Relaxed surfaces of DyHf4N4O2 (Cmcm)

Miller indices refer to the conventional cell with roughly a = 3.2 Å, b = 10.6 Å, c = 16.4 Å. A slab's termination, or an adsorbate's site, needn't be the most stable one. Unless it was free, the lattice is the bulk crystal's, which may come from another functional.

A (130) slab (10 Dy, 40 Hf, 40 N and 20 O atoms), relaxed in r2SCAN with the first 42 atoms held:
110
Lattice="7.0587 0 0 0 16.2912 0 0 0 27.2468" pbc="T T F"
Hf 3.494 8.832 11.527
Hf 3.494 15.605 11.527
O 1.364 9.68 11.73
O 1.364 14.756 11.73
Hf 6.297 10.384 11.937
Hf 6.297 14.053 11.937
N 4.182 10.742 12.154
N 4.182 13.695 12.154
N 2.05 4.073 12.356
Dy 6.795 4.073 12.391
Dy 2.223 12.218 12.513
N 6.968 12.218 12.548
N 4.836 2.597 12.75
N 4.836 5.549 12.75
Hf 2.721 2.239 12.967
Hf 2.721 5.907 12.967
O 0.596 1.535 13.174
O 0.596 6.611 13.174
Hf 5.524 0.687 13.377
Hf 5.524 7.459 13.377
N 3.442 0 13.623
N 3.442 8.146 13.623
Hf 1.359 8.832 13.87
Hf 1.359 15.605 13.87
O 6.287 9.68 14.073
O 6.287 14.756 14.073
Hf 4.162 10.384 14.28
Hf 4.162 14.053 14.28
N 2.047 10.742 14.497
N 2.047 13.695 14.497
Dy 4.66 4.073 14.734
N 6.974 4.073 14.698
Dy 0.088 12.218 14.856
N 4.833 12.218 14.891
N 2.701 2.597 15.093
N 2.701 5.549 15.093
Hf 0.586 2.239 15.31
Hf 0.586 5.907 15.31
O 5.519 1.535 15.517
O 5.519 6.611 15.517
Hf 3.389 0.687 15.72
Hf 3.389 7.459 15.72
N 6.181 4.073 7.547
Dy 3.842 4.073 7.722
N 2.008 2.563 8.101
N 2.008 5.583 8.101
Hf 7.002 2.332 8.269
Hf 7.002 5.814 8.269
O 4.873 1.332 8.649
O 4.873 6.813 8.649
N 0.621 8.154 8.837
N 0.621 16.283 8.837
Hf 2.6 0.764 8.863
Hf 2.6 7.382 8.863
Hf 5.687 8.794 9.244
O 3.541 9.378 9.24
O 3.541 15.059 9.24
Hf 5.687 15.643 9.244
Hf 1.414 10.272 9.717
Hf 1.414 14.165 9.717
N 6.359 10.66 9.829
N 6.359 13.777 9.829
N 4.177 4.073 9.887
N 2.192 12.218 9.893
Dy 1.857 4.073 10.086
Dy 4.513 12.218 10.176
N 6.967 2.619 10.35
N 6.967 5.526 10.35
Hf 4.886 2.287 10.618
Hf 4.886 5.859 10.618
O 2.809 1.604 10.792
O 2.809 6.542 10.792
Hf 0.683 0.674 11.077
Hf 0.683 7.471 11.077
N 5.573 0.008 11.241
N 5.573 8.137 11.241
N 1.31 8.154 16.006
N 1.31 16.283 16.006
Hf 6.2 8.82 16.17
Hf 6.2 15.617 16.17
O 4.075 9.75 16.454
O 4.075 14.687 16.454
Hf 1.997 10.432 16.629
Hf 1.997 14.004 16.629
N 6.975 10.765 16.897
N 6.975 13.672 16.897
Dy 2.37 4.073 17.071
Dy 5.026 12.218 17.161
N 0.524 2.514 17.418
N 4.691 4.073 17.354
N 0.524 5.631 17.418
N 2.706 12.218 17.36
Hf 5.469 2.126 17.53
Hf 5.469 6.019 17.53
Hf 1.196 0.648 18.002
O 3.342 1.232 18.007
O 3.342 6.913 18.007
Hf 1.196 7.498 18.002
N 6.262 0.009 18.41
N 6.262 8.137 18.41
Hf 4.283 8.909 18.384
Hf 4.283 15.528 18.384
O 2.01 9.478 18.597
O 2.01 14.959 18.597
Hf 6.94 10.478 18.978
Hf 6.94 13.959 18.978
N 4.875 10.708 19.146
N 4.875 13.729 19.146
Dy 3.041 12.218 19.525
N 0.702 12.218 19.7

A (010) slab (4 Dy, 16 Hf, 16 N and 8 O atoms), relaxed in r2SCAN with the first 16 atoms held:
44
Lattice="3.1698 0 0 0 16.2912 0 0 0 25.3686" pbc="T T F"
Hf 1.585 2.239 11.05
Hf 1.585 5.907 11.05
Hf 0 8.832 11.449
Hf 0 15.605 11.449
Dy 1.585 12.218 11.724
N 1.585 4.073 11.958
O 0 1.535 12.482
O 0 6.611 12.482
O 1.585 9.68 12.887
O 1.585 14.756 12.887
N 0 12.218 13.411
Dy 0 4.073 13.644
Hf 1.585 0.687 13.919
Hf 1.585 7.459 13.919
Hf 0 10.384 14.318
Hf 0 14.053 14.318
O 0 9.351 8.015
O 0 15.086 8.015
N 1.585 12.218 8.318
Hf 0 0.713 8.641
Dy 1.585 4.073 8.554
Hf 0 7.433 8.641
Hf 1.585 10.427 8.947
Hf 1.585 14.01 8.947
N 0 2.654 9.672
N 0 5.492 9.672
N 1.585 0.129 10.173
N 1.585 8.016 10.173
N 0 10.645 10.547
N 0 13.792 10.547
N 1.585 2.499 14.821
N 1.585 5.646 14.821
N 0 8.275 15.196
N 0 16.162 15.196
N 1.585 10.8 15.696
N 1.585 13.637 15.696
Hf 0 2.282 16.422
Hf 0 5.864 16.422
Hf 1.585 8.858 16.728
Hf 1.585 15.578 16.728
Dy 0 12.218 16.814
N 0 4.073 17.051
O 1.585 1.206 17.354
O 1.585 6.94 17.354

A (025) slab (8 Dy, 32 Hf, 32 N and 16 O atoms), relaxed in r2SCAN with the first 36 atoms held:
88
Lattice="3.1698 0 0 1.5849 30.7547 0 0 0 26.1156" pbc="T T F"
N 1.585 11.634 11.047
Hf 3.17 13.026 11.494
Dy 3.17 9.829 11.66
O 1.585 14.613 11.655
Hf 3.17 16.281 11.697
Hf 1.585 1.022 11.771
Hf 1.585 6.658 11.842
N 1.585 17.81 11.843
Hf 1.585 28.963 11.844
Hf 3.17 3.844 11.915
Hf 3.17 19.339 11.988
O 1.585 21.008 12.03
Dy 3.17 25.791 12.025
Hf 3.17 22.595 12.191
N 1.585 23.986 12.638
N 1.585 27.221 12.918
N 3.17 29.975 12.898
N 1.585 4.645 13.225
O 3.17 7.499 13.197
O 3.17 1.792 13.252
N 3.17 12.824 13.531
N 1.585 10.07 13.551
N 3.17 16.059 13.811
Hf 1.585 17.451 14.258
Dy 1.585 14.254 14.424
O 3.17 19.038 14.419
Hf 3.17 5.447 14.534
Hf 1.585 20.706 14.461
Hf 1.585 2.633 14.607
Hf 3.17 11.083 14.606
N 3.17 22.235 14.606
Hf 1.585 8.269 14.678
Hf 1.585 23.764 14.752
O 3.17 25.433 14.794
Dy 1.585 30.216 14.789
Hf 1.585 27.02 14.955
N 3.17 26.276 7.915
O 1.585 23.326 8.106
N 1.585 1.247 8.154
N 3.17 4.139 8.166
O 1.585 29.177 8.249
N 3.17 7.468 8.278
Dy 1.585 5.495 8.725
Hf 1.585 8.641 8.731
O 3.17 10.413 8.676
O 3.17 16.621 8.665
Hf 3.17 2.333 8.825
Hf 1.585 27.103 8.781
Hf 3.17 24.415 8.92
Hf 1.585 11.945 9.027
Hf 3.17 30.217 9.019
N 3.17 13.411 9.11
Hf 1.585 15.027 9.291
Dy 1.585 21.462 9.345
Hf 1.585 18.007 9.617
N 3.17 19.501 9.729
N 3.17 22.655 10.233
N 1.585 25.501 10.158
N 3.17 0.191 10.517
O 3.17 28.321 10.467
O 1.585 2.877 10.635
N 1.585 8.439 10.758
N 3.17 5.67 10.851
N 3.17 28.433 15.449
N 3.17 3.632 15.602
N 1.585 0.856 15.689
O 1.585 6.41 15.836
N 3.17 9.112 15.913
O 1.585 11.928 15.903
N 1.585 17.313 16.327
N 3.17 14.553 16.397
N 1.585 20.596 16.757
Dy 3.17 18.865 16.889
Hf 3.17 22.116 16.855
Hf 3.17 25.044 17.168
Hf 1.585 9.823 17.341
Hf 1.585 15.599 17.34
Hf 3.17 12.707 17.399
N 1.585 26.654 17.352
Hf 3.17 28.121 17.447
Hf 3.17 6.994 17.649
Hf 1.585 0.674 17.72
Dy 1.585 3.831 17.717
O 1.585 23.482 17.822
O 1.585 29.654 17.8
N 3.17 1.854 18.162
N 3.17 5.188 18.298
N 1.585 8.106 18.311

A (023) slab (6 Dy, 24 Hf, 24 N and 12 O atoms), relaxed in r2SCAN with the first 28 atoms held:
66
Lattice="3.1698 0 0 1.5849 22.5912 0 0 0 27.3784" pbc="T T F"
N 3.17 19.638 11.432
N 1.585 4.969 11.669
N 1.585 12.892 11.906
Hf 3.17 17.615 12.084
N 1.585 22.313 12.086
Hf 3.17 6.416 12.184
O 1.585 8.024 12.633
Hf 1.585 20.361 12.702
O 3.17 15.298 12.879
N 3.17 2.79 13.149
Hf 3.17 9.523 13.178
Dy 1.585 0.89 13.302
N 1.585 18.072 13.55
Dy 3.17 12.663 13.799
Hf 1.585 4.03 13.923
N 1.585 10.763 13.951
O 3.17 20.846 14.222
Hf 1.585 15.783 14.399
O 3.17 5.529 14.467
Hf 1.585 7.137 14.916
N 1.585 13.831 15.015
Hf 3.17 18.529 15.016
N 3.17 0.661 15.194
N 3.17 8.584 15.431
N 3.17 16.506 15.668
N 1.585 3.336 15.848
Hf 1.585 21.23 15.846
Hf 1.585 10.03 15.946
N 1.585 15.861 7.816
Hf 1.585 13.942 8.271
N 3.17 18.68 8.523
Hf 3.17 16.775 8.727
O 3.17 4.409 9.166
O 1.585 11.901 9.223
Dy 1.585 19.901 9.376
N 3.17 21.916 9.429
Hf 1.585 5.669 9.648
N 3.17 14.344 9.844
N 3.17 7.147 9.998
Hf 3.17 0.359 10.156
Dy 1.585 8.852 10.299
Hf 3.17 12.074 10.558
O 1.585 2.022 10.653
O 1.585 16.906 10.655
Hf 3.17 3.474 11.143
N 3.17 10.148 11.225
Hf 1.585 14.789 11.259
O 3.17 11.693 16.161
Hf 1.585 1.418 16.522
O 1.585 19.158 16.514
Dy 3.17 4.706 16.765
Hf 1.585 13.001 16.881
N 1.585 6.408 17.057
N 3.17 21.7 17.26
Hf 3.17 7.856 17.557
Dy 1.585 16.248 17.691
O 3.17 1.554 17.891
N 3.17 14.14 17.852
Hf 3.17 19.329 18.407
N 3.17 17.402 18.581
Hf 3.17 10.428 18.835
Hf 1.585 22.15 18.811
O 1.585 8.825 18.935
N 1.585 11.917 19.251
N 1.585 20.228 19.321
Hf 3.17 13.339 19.669
